Relaxed structures from a DFT study of MoHCp(CO)2 adsorbed on Mo(110)

They can include metastable forms and reference structures, such as a clean host or a free molecule. Learned potentials proposed many of the starting structures, and made any amorphous part.

A slab (C7H6Mo101O2), relaxed in rev-vdW-DF2 with the first 50 atoms held:
116
Lattice="13.6343 0 0 -4.5448 12.8545 0 0 0 25" pbc="T T F"
Mo 0 0 6
Mo 2.727 0 6
Mo 5.454 0 6
Mo 8.181 0 6
Mo 10.907 0 6
Mo -0.909 2.571 6
Mo 1.818 2.571 6
Mo 4.545 2.571 6
Mo 7.272 2.571 6
Mo 9.998 2.571 6
Mo -1.818 5.142 6
Mo 0.909 5.142 6
Mo 3.636 5.142 6
Mo 6.363 5.142 6
Mo 9.089 5.142 6
Mo -2.727 7.713 6
Mo 0 7.713 6
Mo 2.727 7.713 6
Mo 5.454 7.713 6
Mo 8.181 7.713 6
Mo -3.636 10.284 6
Mo -0.909 10.284 6
Mo 1.818 10.284 6
Mo 4.545 10.284 6
Mo 7.272 10.284 6
Mo 0.909 1.286 8.226
Mo 3.636 1.286 8.226
Mo 6.363 1.286 8.226
Mo 9.089 1.286 8.226
Mo 11.816 1.286 8.226
Mo 0 3.856 8.226
Mo 2.727 3.856 8.226
Mo 5.454 3.856 8.226
Mo 8.181 3.856 8.226
Mo 10.907 3.856 8.226
Mo -0.909 6.427 8.226
Mo 1.818 6.427 8.226
Mo 4.545 6.427 8.226
Mo 7.272 6.427 8.226
Mo 9.999 6.427 8.226
Mo -1.818 8.998 8.226
Mo 0.909 8.998 8.226
Mo 3.636 8.998 8.226
Mo 6.363 8.998 8.226
Mo 9.089 8.998 8.226
Mo -2.727 11.569 8.226
Mo 0 11.569 8.226
Mo 2.727 11.569 8.226
Mo 5.454 11.569 8.226
Mo 8.181 11.569 8.226
Mo 1.793 2.526 10.405
Mo 12.706 2.553 10.433
Mo 3.666 5.178 10.41
Mo 2.741 7.738 10.434
Mo 5.478 7.745 10.43
Mo -0.904 10.281 10.45
Mo 9.066 12.821 10.43
Mo 2.718 0.001 10.481
Mo 5.435 0.019 10.47
Mo 8.165 0.009 10.463
Mo 4.546 2.569 10.482
Mo 7.248 2.58 10.468
Mo 9.99 2.574 10.456
Mo -1.807 5.136 10.472
Mo 0.924 5.133 10.486
Mo 6.36 5.149 10.481
Mo 9.096 5.136 10.451
Mo -2.701 7.694 10.469
Mo 0.012 7.702 10.476
Mo 8.197 7.71 10.461
Mo -3.629 10.271 10.46
Mo 1.811 10.29 10.458
Mo 4.542 10.298 10.457
Mo 7.272 10.282 10.464
Mo 6.347 12.85 10.456
Mo 2.757 3.84 12.499
Mo 0.862 1.275 12.62
Mo 6.318 1.317 12.617
Mo 9.067 1.291 12.592
Mo 11.809 1.272 12.568
Mo -0.073 3.79 12.646
Mo 8.168 3.871 12.597
Mo 10.893 3.853 12.611
Mo 10.051 6.408 12.601
Mo 4.535 6.472 12.618
Mo 7.331 6.452 12.57
Mo -1.791 8.966 12.593
Mo 0.911 9.018 12.596
Mo 3.651 9.007 12.571
Mo 6.372 9.003 12.584
Mo 9.091 8.997 12.597
Mo -2.73 11.512 12.575
Mo -0.024 11.579 12.598
Mo 2.716 11.588 12.59
Mo 5.447 11.577 12.596
Mo 8.179 11.56 12.583
Mo 3.617 1.242 12.721
Mo 5.498 3.891 12.726
Mo -0.883 6.404 12.724
Mo 1.872 6.489 12.676
C 1.494 2.916 14.001
C 3.261 5.28 14.047
H 0.551 6.365 14.157
O 1.986 1.695 14.371
O 4.577 5.251 14.379
Mo 1.433 4.805 14.823
H 0.401 2.649 16.69
H 3.057 3.146 16.753
C 0.861 3.632 16.762
C 2.268 3.893 16.792
C 0.175 4.876 16.807
H -0.902 5.018 16.782
C 2.446 5.306 16.871
H 3.401 5.825 16.889
C 1.16 5.915 16.869
H 0.959 6.983 16.896

A slab (C7H6Mo101O2), relaxed in rev-vdW-DF2 with the first 50 atoms held:
116
Lattice="13.6343 0 0 -4.5448 12.8545 0 0 0 25" pbc="T T F"
Mo 0 0 6
Mo 2.727 0 6
Mo 5.454 0 6
Mo 8.181 0 6
Mo 10.907 0 6
Mo -0.909 2.571 6
Mo 1.818 2.571 6
Mo 4.545 2.571 6
Mo 7.272 2.571 6
Mo 9.998 2.571 6
Mo -1.818 5.142 6
Mo 0.909 5.142 6
Mo 3.636 5.142 6
Mo 6.363 5.142 6
Mo 9.089 5.142 6
Mo -2.727 7.713 6
Mo 0 7.713 6
Mo 2.727 7.713 6
Mo 5.454 7.713 6
Mo 8.181 7.713 6
Mo -3.636 10.284 6
Mo -0.909 10.284 6
Mo 1.818 10.284 6
Mo 4.545 10.284 6
Mo 7.272 10.284 6
Mo 0.909 1.286 8.226
Mo 3.636 1.286 8.226
Mo 6.363 1.286 8.226
Mo 9.089 1.286 8.226
Mo 11.816 1.286 8.226
Mo 0 3.856 8.226
Mo 2.727 3.856 8.226
Mo 5.454 3.856 8.226
Mo 8.181 3.856 8.226
Mo 10.907 3.856 8.226
Mo -0.909 6.427 8.226
Mo 1.818 6.427 8.226
Mo 4.545 6.427 8.226
Mo 7.272 6.427 8.226
Mo 9.999 6.427 8.226
Mo -1.818 8.998 8.226
Mo 0.909 8.998 8.226
Mo 3.636 8.998 8.226
Mo 6.363 8.998 8.226
Mo 9.089 8.998 8.226
Mo -2.727 11.569 8.226
Mo 0 11.569 8.226
Mo 2.727 11.569 8.226
Mo 5.454 11.569 8.226
Mo 8.181 11.569 8.226
Mo 1.783 2.529 10.417
Mo 12.717 2.547 10.443
Mo 9.991 2.579 10.45
Mo 9.089 5.141 10.449
Mo 3.648 5.154 10.442
Mo 2.744 7.728 10.433
Mo 5.472 7.738 10.43
Mo -0.903 10.282 10.448
Mo 9.08 12.826 10.441
Mo 2.713 0.001 10.471
Mo 5.451 0.004 10.452
Mo 8.173 0.009 10.459
Mo 10.901 0 10.461
Mo 4.541 2.583 10.48
Mo 7.253 2.581 10.466
Mo -1.819 5.146 10.46
Mo 0.928 5.136 10.476
Mo 6.349 5.148 10.486
Mo -2.709 7.703 10.465
Mo 0.008 7.707 10.471
Mo 8.192 7.713 10.461
Mo -3.627 10.278 10.46
Mo 1.817 10.286 10.453
Mo 4.547 10.297 10.457
Mo 7.275 10.284 10.463
Mo 3.696 1.244 12.59
Mo 6.361 1.307 12.607
Mo 9.072 1.288 12.594
Mo 11.8 1.28 12.558
Mo 2.688 3.739 12.602
Mo -0.112 3.875 12.592
Mo 8.154 3.878 12.599
Mo 10.878 3.864 12.604
Mo 10.042 6.418 12.601
Mo 4.524 6.468 12.633
Mo 7.323 6.457 12.571
Mo -1.804 8.986 12.595
Mo 0.912 9.019 12.591
Mo 3.654 9.001 12.568
Mo 6.369 8.997 12.584
Mo 9.099 9.011 12.595
Mo -2.716 11.549 12.591
Mo 0.008 11.553 12.596
Mo 2.727 11.582 12.595
Mo 5.456 11.579 12.593
Mo 8.182 11.56 12.59
Mo 0.903 1.267 12.704
Mo 5.485 3.887 12.732
Mo -0.895 6.435 12.714
Mo 1.872 6.489 12.66
C 3.223 5.241 14.031
H 0.551 6.509 14.123
C 1.172 2.994 14.17
O 4.547 5.225 14.365
O 1.103 1.796 14.701
Mo 1.351 4.916 14.833
H -0.932 5.698 16.705
H 1.273 7.274 16.746
H -0.11 3.122 16.793
C 0.527 4.003 16.826
C 0.097 5.355 16.773
C 1.263 6.188 16.793
H 2.585 3.103 16.912
C 1.958 3.99 16.882
C 2.408 5.343 16.869
H 3.445 5.669 16.881

A slab (C7H6Mo101O2), relaxed in rev-vdW-DF2 with the first 50 atoms held:
116
Lattice="13.6343 0 0 -4.5448 12.8545 0 0 0 25" pbc="T T F"
Mo 0 0 6
Mo 2.727 0 6
Mo 5.454 0 6
Mo 8.181 0 6
Mo 10.907 0 6
Mo -0.909 2.571 6
Mo 1.818 2.571 6
Mo 4.545 2.571 6
Mo 7.272 2.571 6
Mo 9.998 2.571 6
Mo -1.818 5.142 6
Mo 0.909 5.142 6
Mo 3.636 5.142 6
Mo 6.363 5.142 6
Mo 9.089 5.142 6
Mo -2.727 7.713 6
Mo 0 7.713 6
Mo 2.727 7.713 6
Mo 5.454 7.713 6
Mo 8.181 7.713 6
Mo -3.636 10.284 6
Mo -0.909 10.284 6
Mo 1.818 10.284 6
Mo 4.545 10.284 6
Mo 7.272 10.284 6
Mo 0.909 1.286 8.226
Mo 3.636 1.286 8.226
Mo 6.363 1.286 8.226
Mo 9.089 1.286 8.226
Mo 11.816 1.286 8.226
Mo 0 3.856 8.226
Mo 2.727 3.856 8.226
Mo 5.454 3.856 8.226
Mo 8.181 3.856 8.226
Mo 10.907 3.856 8.226
Mo -0.909 6.427 8.226
Mo 1.818 6.427 8.226
Mo 4.545 6.427 8.226
Mo 7.272 6.427 8.226
Mo 9.999 6.427 8.226
Mo -1.818 8.998 8.226
Mo 0.909 8.998 8.226
Mo 3.636 8.998 8.226
Mo 6.363 8.998 8.226
Mo 9.089 8.998 8.226
Mo -2.727 11.569 8.226
Mo 0 11.569 8.226
Mo 2.727 11.569 8.226
Mo 5.454 11.569 8.226
Mo 8.181 11.569 8.226
Mo 5.446 0 10.449
Mo -0.877 2.599 10.422
Mo 1.827 2.576 10.439
Mo 10 2.585 10.445
Mo -1.806 5.16 10.428
Mo 5.456 7.689 10.446
Mo 4.54 10.26 10.441
Mo 3.617 12.825 10.434
Mo -0.006 0.015 10.473
Mo 2.705 0.015 10.476
Mo 4.546 2.569 10.459
Mo 7.273 2.574 10.467
Mo 3.642 5.136 10.463
Mo 6.38 5.124 10.468
Mo 9.1 5.132 10.482
Mo 0.924 5.153 10.459
Mo -2.728 7.717 10.455
Mo -0.001 7.715 10.458
Mo 2.728 7.706 10.46
Mo 8.182 7.708 10.456
Mo -0.916 10.285 10.457
Mo 1.808 10.274 10.453
Mo 7.261 10.277 10.459
Mo 9.986 10.292 10.475
Mo 6.353 12.848 10.467
Mo 0.017 3.874 12.548
Mo 9.012 1.213 12.572
Mo 3.634 1.289 12.587
Mo 6.339 1.281 12.597
Mo 11.835 1.409 12.582
Mo 2.735 3.841 12.593
Mo 5.475 3.853 12.599
Mo -0.912 6.429 12.581
Mo 1.834 6.433 12.595
Mo 4.562 6.42 12.587
Mo 7.303 6.405 12.602
Mo 10.015 6.462 12.59
Mo -1.794 8.997 12.608
Mo 0.899 8.988 12.604
Mo 3.638 9.008 12.575
Mo 6.381 8.968 12.602
Mo 9.111 8.983 12.591
Mo -2.685 11.524 12.601
Mo 0.004 11.563 12.598
Mo 2.702 11.554 12.573
Mo 8.189 3.878 12.723
Mo 10.915 3.874 12.652
Mo 5.421 11.558 12.672
Mo 8.156 11.581 12.695
Mo 0.888 1.252 12.758
H 6.761 10.552 13.712
C 10.265 2.089 14.072
C 12.945 0.331 14.203
O 9.787 3.323 14.382
Mo 10.928 0.259 14.722
O 0.47 0.664 14.727
H 5.114 10.564 15.95
H 3.69 12.847 16.168
C 5.502 11.531 16.26
C 4.748 12.732 16.392
H 7.684 11.124 16.608
C 6.852 11.825 16.62
C 10.173 0.91 16.837
C 11.474 0.349 16.982
H 9.898 1.947 17.015
H 12.374 0.879 17.283

A slab (C7H6Mo101O2), relaxed in rev-vdW-DF2 with the first 50 atoms held:
116
Lattice="13.6343 0 0 -4.5448 12.8545 0 0 0 25" pbc="T T F"
Mo 0 0 6
Mo 2.727 0 6
Mo 5.454 0 6
Mo 8.181 0 6
Mo 10.907 0 6
Mo -0.909 2.571 6
Mo 1.818 2.571 6
Mo 4.545 2.571 6
Mo 7.272 2.571 6
Mo 9.998 2.571 6
Mo -1.818 5.142 6
Mo 0.909 5.142 6
Mo 3.636 5.142 6
Mo 6.363 5.142 6
Mo 9.089 5.142 6
Mo -2.727 7.713 6
Mo 0 7.713 6
Mo 2.727 7.713 6
Mo 5.454 7.713 6
Mo 8.181 7.713 6
Mo -3.636 10.284 6
Mo -0.909 10.284 6
Mo 1.818 10.284 6
Mo 4.545 10.284 6
Mo 7.272 10.284 6
Mo 0.909 1.286 8.226
Mo 3.636 1.286 8.226
Mo 6.363 1.286 8.226
Mo 9.089 1.286 8.226
Mo 11.816 1.286 8.226
Mo 0 3.856 8.226
Mo 2.727 3.856 8.226
Mo 5.454 3.856 8.226
Mo 8.181 3.856 8.226
Mo 10.907 3.856 8.226
Mo -0.909 6.427 8.226
Mo 1.818 6.427 8.226
Mo 4.545 6.427 8.226
Mo 7.272 6.427 8.226
Mo 9.999 6.427 8.226
Mo -1.818 8.998 8.226
Mo 0.909 8.998 8.226
Mo 3.636 8.998 8.226
Mo 6.363 8.998 8.226
Mo 9.089 8.998 8.226
Mo -2.727 11.569 8.226
Mo 0 11.569 8.226
Mo 2.727 11.569 8.226
Mo 5.454 11.569 8.226
Mo 8.181 11.569 8.226
Mo 4.55 2.585 10.443
Mo 7.271 2.566 10.449
Mo 9.985 2.577 10.447
Mo 12.691 2.557 10.416
Mo 3.645 5.172 10.428
Mo 2.739 7.729 10.435
Mo -3.628 10.271 10.447
Mo 9.093 12.817 10.435
Mo 2.717 0.005 10.482
Mo 5.438 0.01 10.474
Mo 1.821 2.58 10.462
Mo 6.374 5.143 10.46
Mo 9.093 5.145 10.456
Mo -1.814 5.152 10.464
Mo 0.922 5.151 10.461
Mo -2.707 7.702 10.47
Mo 0.015 7.7 10.485
Mo 5.464 7.718 10.46
Mo 8.192 7.713 10.463
Mo -0.929 10.293 10.477
Mo 1.813 10.284 10.453
Mo 4.543 10.284 10.461
Mo 7.274 10.276 10.463
Mo 6.349 12.848 10.452
Mo 3.631 12.852 10.458
Mo 0.774 1.319 12.575
Mo 6.361 1.278 12.598
Mo 9.081 1.281 12.604
Mo 11.753 1.269 12.565
Mo -0.084 3.784 12.582
Mo 5.504 3.856 12.581
Mo 8.173 3.857 12.6
Mo 10.874 3.856 12.597
Mo 4.545 6.446 12.56
Mo 7.295 6.436 12.603
Mo 10.015 6.42 12.601
Mo -1.791 8.971 12.605
Mo 0.92 9.023 12.591
Mo 3.621 8.99 12.586
Mo 6.371 8.998 12.595
Mo 9.114 8.994 12.591
Mo 0.058 11.537 12.593
Mo 5.44 11.549 12.603
Mo 2.749 11.571 12.603
Mo 8.188 11.56 12.56
Mo 3.646 1.282 12.717
Mo 2.82 3.895 12.651
Mo 1.831 6.393 12.666
Mo -0.914 6.457 12.721
Mo -2.706 11.619 12.762
C 1.251 4.597 14.005
C 2.221 0.544 14.108
H 3.521 2.926 14.177
O 0.696 5.793 14.38
O -2.504 12.259 14.743
Mo 1.709 2.645 14.755
H -1.008 3.059 16.081
H 0.02 0.557 16.177
C 0.543 1.479 16.416
C 0.007 2.791 16.362
C 1.052 3.707 16.713
H 0.958 4.79 16.75
C 1.919 1.576 16.812
H 2.6 0.738 16.93
C 2.227 2.952 17.004
H 3.193 3.359 17.291
